Relaxed structures from a DFT study of interstitial C near the interface of SiO2 on the polar faces of 4H-SiC

They can include metastable forms and reference structures, such as a clean host or a free molecule. Learned potentials proposed many of the starting structures, and made any amorphous part.

A periodic cell (C183H16O126Si240, charge +1, net moment 1 μB), relaxed in HSE06:
565
Lattice="10.6704 11.089 0 -11.524 11.089 0 -0.8096 0.6209 25.9901" pbc="T T T"
C 4.053 4.636 0.513
C 3.622 15.72 0.5
C 3.161 7.627 0.634
C 2.735 18.711 0.633
C 0.965 5.3 0.733
C -4.948 6.86 0.707
C 6.15 6.864 0.713
C -2.828 9.028 0.715
C 8.268 9.031 0.718
C -3.563 12.133 0.745
C 7.529 12.136 0.743
C -6.595 12.727 0.663
C 4.497 12.721 0.667
C 0.537 16.388 0.734
C 1.883 2.382 0.771
C -1.089 3.051 0.8
C -1.917 6.066 0.816
C 0.178 8.289 0.817
C -5.798 9.817 0.794
C 5.299 9.818 0.794
C -8.783 10.561 0.77
C 2.31 10.561 0.778
C -0.679 11.201 0.786
C 10.42 11.203 0.781
C 1.452 13.47 0.779
C -1.514 14.141 0.809
C -4.495 14.98 0.788
C 6.599 14.978 0.787
C -2.344 17.158 0.816
C -0.248 19.379 0.815
Si 2.747 5.854 1.178
Si -7.901 13.99 1.243
Si 3.192 13.987 1.244
Si 2.319 16.939 1.175
Si -6.227 8.085 1.336
Si 4.87 8.087 1.34
Si -4.067 10.326 1.28
Si 7.028 10.327 1.281
Si -5.793 16.22 1.3
Si 5.301 16.216 1.293
Si 1.465 19.908 1.349
Si 0.602 3.58 1.393
Si -2.366 4.319 1.398
Si -0.23 6.584 1.445
Si -3.249 7.318 1.355
Si 1.889 8.819 1.355
Si -1.121 9.498 1.39
Si -7.067 11.045 1.37
Si 4.027 11.042 1.376
Si -10.068 11.752 1.389
Si 1.026 11.751 1.397
Si -4.93 13.266 1.359
Si 6.163 13.264 1.362
Si 0.175 14.669 1.401
Si -2.791 15.411 1.4
Si -0.657 17.675 1.445
Si -3.676 18.411 1.358
Si -1.547 20.59 1.387
Si -1.895 12.454 1.514
Si 9.2 12.455 1.508
C 2.75 5.846 3.13
C 2.323 16.932 3.128
C -3.223 7.319 3.238
C -6.221 8.073 3.22
C 4.876 8.075 3.225
C 1.904 8.807 3.242
C -4.063 10.314 3.197
C 7.032 10.315 3.2
C -7.063 11.039 3.247
C -4.929 13.244 3.244
C 6.164 13.242 3.246
C -7.905 13.991 3.168
C 3.191 13.989 3.171
C -5.797 16.204 3.201
C 5.297 16.2 3.197
C -3.65 18.41 3.241
C 1.478 19.896 3.237
C 0.617 3.611 3.27
C -2.364 4.358 3.27
C -0.222 6.573 3.297
C -1.099 9.522 3.269
C 4.033 11.037 3.254
C -10.056 11.76 3.267
C 1.04 11.758 3.275
C -1.922 12.479 3.346
C 9.173 12.479 3.341
C 0.191 14.7 3.276
C -2.789 15.45 3.272
C -0.649 17.663 3.297
C -1.526 20.612 3.267
Si 2.34 4.13 3.822
Si 4.447 6.344 3.826
Si -4.506 8.573 3.833
Si 6.59 8.574 3.839
Si -6.214 14.48 3.844
Si 4.881 14.478 3.846
Si 1.914 15.216 3.825
Si 4.02 17.431 3.821
Si 1.071 18.162 3.85
Si 0.209 1.899 3.922
Si -0.654 4.846 3.894
Si -3.663 5.595 3.854
Si 1.496 7.074 3.855
Si -1.517 7.805 3.891
Si -7.49 9.31 3.862
Si 3.605 9.308 3.872
Si 0.618 10.027 3.887
Si -2.371 10.752 3.903
Si 8.724 10.753 3.902
Si -5.352 11.521 3.861
Si 5.742 11.52 3.867
Si -8.34 12.272 3.856
Si 2.757 12.27 3.863
Si -0.216 12.986 3.929
Si -3.225 13.726 3.895
Si 7.869 13.724 3.894
Si -1.08 15.935 3.896
Si -4.088 16.687 3.858
Si -1.944 18.895 3.891
Si 0.191 21.118 3.879
C 2.345 4.132 5.733
C -3.655 5.599 5.746
C 4.456 6.348 5.731
C -4.504 8.57 5.732
C 6.593 8.569 5.741
C -6.208 14.476 5.744
C 4.887 14.472 5.747
C 1.92 15.217 5.737
C 4.029 17.434 5.726
C 1.071 18.165 5.746
C 0.201 1.903 5.795
C -0.654 4.854 5.773
C 1.496 7.077 5.75
C -1.51 7.811 5.772
C -7.486 9.309 5.756
C 3.61 9.307 5.766
C 0.625 10.033 5.78
C -2.369 10.759 5.782
C 8.725 10.759 5.782
C -5.349 11.512 5.752
C 5.745 11.509 5.76
C -8.337 12.269 5.757
C 2.76 12.265 5.766
C -0.222 12.99 5.802
C -3.222 13.728 5.775
C 7.87 13.725 5.774
C -1.077 15.942 5.775
C -4.079 16.689 5.751
C -1.936 18.9 5.773
C 0.197 21.123 5.773
Si 0.642 3.635 6.377
Si -2.368 4.365 6.372
Si 2.766 5.849 6.381
Si -0.213 6.582 6.369
Si -3.229 7.331 6.356
Si -6.207 8.07 6.358
Si 4.888 8.07 6.372
Si -9.186 8.802 6.377
Si 1.911 8.801 6.391
Si -1.082 9.534 6.398
Si -4.077 10.282 6.388
Si 7.017 10.282 6.396
Si -7.055 11.033 6.377
Si 4.04 11.029 6.393
Si -10.04 11.765 6.393
Si 1.059 11.76 6.406
Si -1.941 12.488 6.385
Si 9.153 12.489 6.383
Si -4.933 13.234 6.371
Si 6.161 13.23 6.379
Si -7.908 13.99 6.378
Si 3.19 13.984 6.387
Si 0.218 14.721 6.38
Si -2.792 15.456 6.374
Si -5.791 16.205 6.36
Si 5.305 16.202 6.356
Si 2.34 16.934 6.375
Si -0.639 17.67 6.365
Si -3.655 18.42 6.363
Si -1.511 20.626 6.393
C -5.364 5.115 8.241
C -0.205 6.588 8.246
C -3.227 7.338 8.232
C -5.789 16.209 8.245
C -0.629 17.676 8.244
C -3.651 18.426 8.243
C 0.65 3.637 8.255
C -2.361 4.363 8.251
C 2.766 5.849 8.28
C -6.201 8.068 8.254
C 4.895 8.07 8.269
C -9.183 8.804 8.27
C 1.915 8.803 8.282
C -1.078 9.541 8.282
C -4.073 10.287 8.279
C 7.02 10.287 8.289
C -7.052 11.032 8.273
C 4.041 11.027 8.291
C -10.04 11.771 8.281
C 1.06 11.764 8.296
C -1.938 12.486 8.257
C 9.154 12.487 8.256
C -4.931 13.227 8.252
C 6.159 13.221 8.264
C -7.904 13.987 8.275
C 3.194 13.979 8.289
C 0.226 14.722 8.261
C -2.781 15.457 8.257
C 2.34 16.933 8.277
C -1.508 20.632 8.278
Si -1.05 3.112 8.846
Si -1.926 6.12 8.82
Si -1.475 14.199 8.848
Si -4.521 14.957 8.833
Si 6.572 14.951 8.837
Si -2.347 17.213 8.829
Si 1.061 5.354 8.909
Si -4.921 6.833 8.874
Si -7.897 7.57 8.89
Si 3.197 7.572 8.916
Si 0.206 8.306 8.9
Si -2.791 9.051 8.895
Si -5.777 9.791 8.899
Si 5.315 9.79 8.923
Si -8.758 10.538 8.884
Si 2.34 10.527 8.917
Si -11.755 11.276 8.896
Si -0.656 11.271 8.907
Si -3.641 12.015 8.907
Si 7.454 12.014 8.916
Si 4.463 12.745 8.943
Si -6.63 12.759 8.916
Si -9.606 13.503 8.911
Si 1.491 13.494 8.925
Si -7.481 15.707 8.913
Si 3.618 15.699 8.911
Si 0.633 16.44 8.902
Si -5.351 17.928 8.889
Si -0.225 19.397 8.88
Si -3.223 20.143 8.898
C -1.034 3.099 10.708
C -1.923 6.124 10.668
C -1.459 14.187 10.71
C 6.564 14.941 10.691
C -4.52 14.952 10.686
C -2.334 17.223 10.69
C 1.063 5.35 10.819
C -4.915 6.829 10.769
C -7.892 7.571 10.797
C 3.206 7.574 10.822
C 0.204 8.3 10.79
C -2.791 9.05 10.789
C -5.777 9.79 10.801
C 5.319 9.791 10.829
C -8.757 10.546 10.77
C 2.337 10.53 10.806
C -11.756 11.284 10.788
C -0.658 11.279 10.799
C -3.635 12.02 10.816
C 7.462 12.019 10.829
C -6.626 12.768 10.835
C -9.603 13.514 10.816
C 1.491 13.504 10.833
C -7.471 15.71 10.821
C 3.627 15.699 10.826
C 0.638 16.436 10.823
C -5.341 17.928 10.788
C -0.226 19.394 10.774
C -3.221 20.142 10.792
C 4.461 12.745 10.875
Si -2.355 4.36 11.091
Si -2.772 15.452 11.096
Si -9.19 8.819 11.337
Si -5.31 5.1 11.393
Si -0.248 6.567 11.395
Si -3.2 7.303 11.376
Si -6.173 8.057 11.421
Si 1.907 8.804 11.418
Si -1.074 9.546 11.393
Si -4.065 10.287 11.421
Si 7.028 10.288 11.44
Si -7.053 11.035 11.411
Si -10.043 11.786 11.379
Si 1.054 11.767 11.409
Si -4.902 13.267 11.437
Si -5.738 16.192 11.388
Si 2.355 16.932 11.416
Si -0.653 17.665 11.392
Si -3.627 18.4 11.39
Si -1.51 20.645 11.374
Si -1.5 1.435 11.453
Si 0.613 3.63 11.452
Si 2.776 5.852 11.453
Si 4.913 8.067 11.466
Si 4.03 11.003 11.485
Si -1.927 12.517 11.45
Si 6.188 13.258 11.457
Si -7.91 14.005 11.487
Si 3.181 13.992 11.505
Si 0.185 14.707 11.456
C -2.348 4.341 12.815
C -2.752 15.448 12.821
C -9.2 8.831 13.219
C -10.033 11.789 13.236
C -1.502 20.657 13.241
C -5.269 5.093 13.283
C -0.277 6.536 13.296
C -3.186 7.272 13.269
C 1.89 8.799 13.291
C -1.072 9.56 13.264
C -4.07 10.287 13.308
C 7.032 10.284 13.33
C -7.05 11.038 13.309
C 1.059 11.768 13.266
C -5.687 16.179 13.268
C -3.591 18.364 13.287
C -1.499 1.458 13.438
C 0.576 3.631 13.407
C 2.797 5.865 13.357
C -6.164 8.053 13.362
C 4.937 8.059 13.408
C 4.028 10.984 13.409
C -1.933 12.543 13.429
C -4.884 13.283 13.371
C 6.203 13.269 13.392
C 0.144 14.712 13.408
C 2.382 16.94 13.358
C -0.641 17.647 13.388
C -7.927 14.021 13.454
C 3.16 14.019 13.475
Si 1.101 18.197 13.72
Si -0.892 4.798 13.842
Si -3.443 5.442 13.794
Si -1.494 7.818 13.846
Si -7.483 9.303 13.813
Si -10.489 10.088 13.818
Si -3.868 16.533 13.794
Si -2.731 2.888 13.878
Si -6.526 6.302 13.942
Si 4.569 6.302 13.924
Si 1.43 7.076 13.893
Si -4.422 8.533 13.928
Si 0.627 10.046 13.883
Si -2.362 10.773 13.925
Si 8.734 10.784 13.933
Si -5.336 11.536 13.938
Si -8.351 12.251 13.937
Si -3.15 13.978 13.868
Si -1.307 15.875 13.872
Si -1.908 18.93 13.856
Si 0.241 1.883 14
Si 2.257 4.204 14.037
Si 6.682 8.531 13.964
Si 3.566 9.215 14.037
Si 5.751 11.517 13.976
Si 2.74 12.235 13.97
Si -0.195 12.953 13.998
Si -6.16 14.514 13.958
Si 4.933 14.507 13.969
Si 1.81 15.273 14.054
C -2.364 4.415 15.133
C -2.79 15.496 15.139
H 1.265 7.148 15.339
O -1.577 7.942 15.476
O -7.724 9.147 15.461
O -10.461 10.223 15.462
O 0.674 10.211 15.527
O -5.516 11.514 15.545
O -1.943 19.055 15.483
O -6.418 6.117 15.581
O 4.805 6.157 15.551
O -4.134 8.549 15.559
O 7.02 8.553 15.592
O 3.333 8.931 15.65
O -2.385 10.499 15.552
O 8.751 10.51 15.562
O 5.653 11.494 15.592
O -8.556 12.071 15.564
O 2.524 12.12 15.599
O -5.999 14.718 15.587
O 5.09 14.713 15.597
H 1.02 19.466 15.617
O 0.469 1.647 15.662
O 1.994 4.474 15.651
O 0.006 12.741 15.658
O 1.489 15.605 15.658
C -8.61 8.287 15.948
Si -2.646 8.99 16.115
Si -3.019 20.093 16.139
H -2.38 4.457 16.219
Si -9.972 11.594 16.213
Si 1.104 11.623 16.229
H -2.813 15.525 16.224
Si -6.338 15.997 16.523
Si 4.665 15.95 16.545
H -0.705 1.816 17.08
Si 2.395 5.125 17.089
O 2.433 6.737 17.07
Si 3.076 8.226 17.105
Si -5.413 11.748 17.13
H -1.141 12.829 17.118
Si 5.791 11.786 17.163
Si 1.829 15.895 17.223
O 7.025 12.807 17.347
O -4.125 12.69 17.356
O 3.372 15.473 17.394
O -7.649 15.651 17.396
O -4.961 5.26 17.702
O -2.449 8.93 17.688
O -6.702 12.538 17.721
O 4.453 12.506 17.742
O -5.255 16.351 17.66
O 1.672 17.425 17.72
Si 2.272 18.917 17.698
O -2.747 20.002 17.701
O 4.533 8.14 17.783
O -5.305 10.262 17.789
O -9.803 11.285 17.788
O 1.228 11.472 17.828
O -1.067 1.587 17.943
O 6.047 10.355 17.891
O -6.834 8.004 18.045
O -1.547 12.562 17.951
O 2.08 9.076 18.052
O 1.499 4.584 18.319
O 0.962 15.058 18.284
Si -2.967 13.162 18.378
Si 8.173 13.232 18.4
O -2.872 14.793 18.434
O -2.45 3.77 18.52
Si 5.579 8.997 18.648
O 1.35 19.892 18.592
O -2.244 6.475 18.734
Si -5.701 8.976 18.693
O -2.555 17.512 18.698
Si -2.811 7.983 18.941
Si 1.483 10.288 18.943
Si -3.115 19.021 18.933
O -4.43 8.042 19.037
O -4.727 19.092 19.013
Si -9.731 10.291 19.098
Si -7.007 13.287 19.128
Si 4.167 13.183 19.19
O -8.568 13.68 19.268
Si -5.63 16.09 19.257
Si 5.378 16.055 19.301
O -6.064 14.546 19.395
O 5.045 14.488 19.447
Si -2.812 16.076 19.432
Si -2.469 5.059 19.505
O 2.612 13.474 19.486
Si 1.864 3.71 19.649
O 0.067 9.99 19.654
Si 1.405 14.492 19.748
O -3.38 12.516 19.798
O 7.772 12.516 19.792
H 4.299 16.897 19.808
H -6.656 17 19.757
O -0.507 21.35 19.781
O 4.868 9.412 20.025
O -6.319 9.537 20.06
O -4.267 16.242 20.121
O 0.501 3.018 20.177
O -3.943 5.199 20.159
O -2.126 8.625 20.24
O 2.543 10.6 20.153
O -8.655 10.704 20.247
O 4.675 12.089 20.247
O -6.586 12.23 20.265
O -2.467 19.64 20.261
O 0.094 13.799 20.386
O -1.665 15.802 20.528
O -1.366 4.833 20.654
Si 4.092 10.655 20.678
Si -7.095 10.778 20.719
Si -1.036 9.678 20.798
O 1.885 15.644 20.82
O 2.423 4.648 20.874
Si -1.524 20.784 20.896
Si -0.539 3.591 21.292
O -1.849 10.978 21.311
Si -2.892 12.219 21.3
Si 8.196 12.249 21.321
Si -0.973 14.58 21.341
O 9.084 10.901 21.449
O -1.555 2.432 21.743
O 0.611 17.745 21.748
O 1.046 6.69 21.758
O -2.099 13.541 21.805
O -0.278 8.987 22.049
Si 1.181 16.278 22.15
O -0.68 20.075 22.081
Si 1.643 5.239 22.174
O 4.52 10.615 22.238
O -4.214 11.962 22.21
O 6.853 12.093 22.224
O -6.642 10.71 22.266
O 0.396 4.215 22.479
O -0.073 15.282 22.511
Si 0.186 7.627 22.758
Si -0.231 18.691 22.759
Si -5.502 11.519 23.098
Si 5.594 11.51 23.079
O -1.126 6.779 23.223
O -1.554 17.856 23.218
O 2.519 5.494 23.51
O 2.106 16.519 23.46
O 4.735 12.607 23.857
O -6.285 12.677 23.872
O 1.142 7.937 24.034
O 0.735 18.972 24.033
O -2.273 4.46 24.128
O -2.705 15.548 24.137
O -7.423 14.792 24.241
O -1.36 2.027 24.34
O -6.043 5.999 24.309
O -7.166 8.195 24.283
O -4.424 8.242 24.301
O 3.927 8.193 24.287
O -8.745 10.105 24.344
O -4.963 10.636 24.323
O 6.176 10.656 24.306
O 3.72 14.78 24.252
O -6.463 17.088 24.324
O -4.854 19.336 24.306
O 2.38 10.132 24.357
O -2.41 10.394 24.357
O -0.014 11.228 24.361
O -11.104 11.263 24.35
O -8.891 12.664 24.381
O 2.159 12.695 24.403
O -1.745 13.13 24.358
O -2.808 21.455 24.373
Si -1.509 5.872 24.494
Si -1.938 16.958 24.497
Si -7.858 16.267 24.615
Si 3.241 16.25 24.593
Si -5.788 7.514 24.83
Si 5.308 7.519 24.836
Si -8.665 8.556 24.773
Si 2.432 8.574 24.774
Si -7.449 13.3 24.772
Si 3.627 13.288 24.778
Si -3.794 9.672 24.853
Si 7.314 9.67 24.855
Si -9.605 11.322 24.918
Si 1.484 11.327 24.927
Si -1.473 11.629 24.915
Si 9.625 11.629 24.91
Si -2.314 3.121 25.069
Si -2.724 14.209 25.078
O -0.1 5.667 25.312
O -0.53 16.749 25.315
O -2.543 6.763 25.375
O -4.064 13.22 25.362
O 7.001 13.24 25.359
O -2.966 17.858 25.375
H 0.993 3.012 25.667
H -0.649 8.867 25.713
H -6.638 10.449 25.692
H 4.459 10.453 25.692
H 0.559 14.099 25.675
H -5.272 15.59 25.684
H 5.819 15.581 25.683
H -1.08 19.955 25.711
